Trigonal Nb3C2I from first principles

The formula and the starting structure were drawn at random, so another structure may well be more stable.

PBEsol: plane-wave DFT (VASP), gave the structure
PET-OMAD-S: machine-learned potential, relaxed for itself

Computing times, on virtual CPUs of a shared server
Method | k-points | One run
PBEsol (VASP) | 13×13×4 | not given
r2SCAN (Quantum ESPRESSO) | 13×13×4 | 10 min on 6 CPUs
PET-OMAD-S | n/a | under 1 s on 1 CPU
One run is the wall time to compute the 6-atom cell from scratch, at fixed geometry with those k-points, plus any analysis of its bands, orbitals and charges, which differs between methods.

The density of states is a broadened average over interpolated bands, and can be 20% or more from the value at the Fermi level itself. The formation energy's elemental references include diamond-cubic C and the I2 molecule. The k-mesh alone can make changes of about 3% in the density of states, so its trend here is hardly resolved.

The crystal is trigonal (P-3m1). Its primitive cell in POSCAR format:
Nb3C2I
1.0
1.6232 -2.8115 0
1.6232 2.8115 0
0 0 9.445
C Nb I
2 3 1
Direct
0.6667 0.3333 0.3615
0.3333 0.6667 0.6385
0.3333 0.6667 0.249
0 0 0.5
0.6667 0.3333 0.751
0 0 0

Method | Formation energy (eV/atom) | Bulk modulus (GPa) | Density of states within 0.4 eV of E_F (states/eV per atom)
PBEsol | −0.460 | n/a | 0.47
PET-OMAD-S | −0.451 | 176 | n/a

At 0 K, PBEsol finds no imaginary vibration at the zone centre.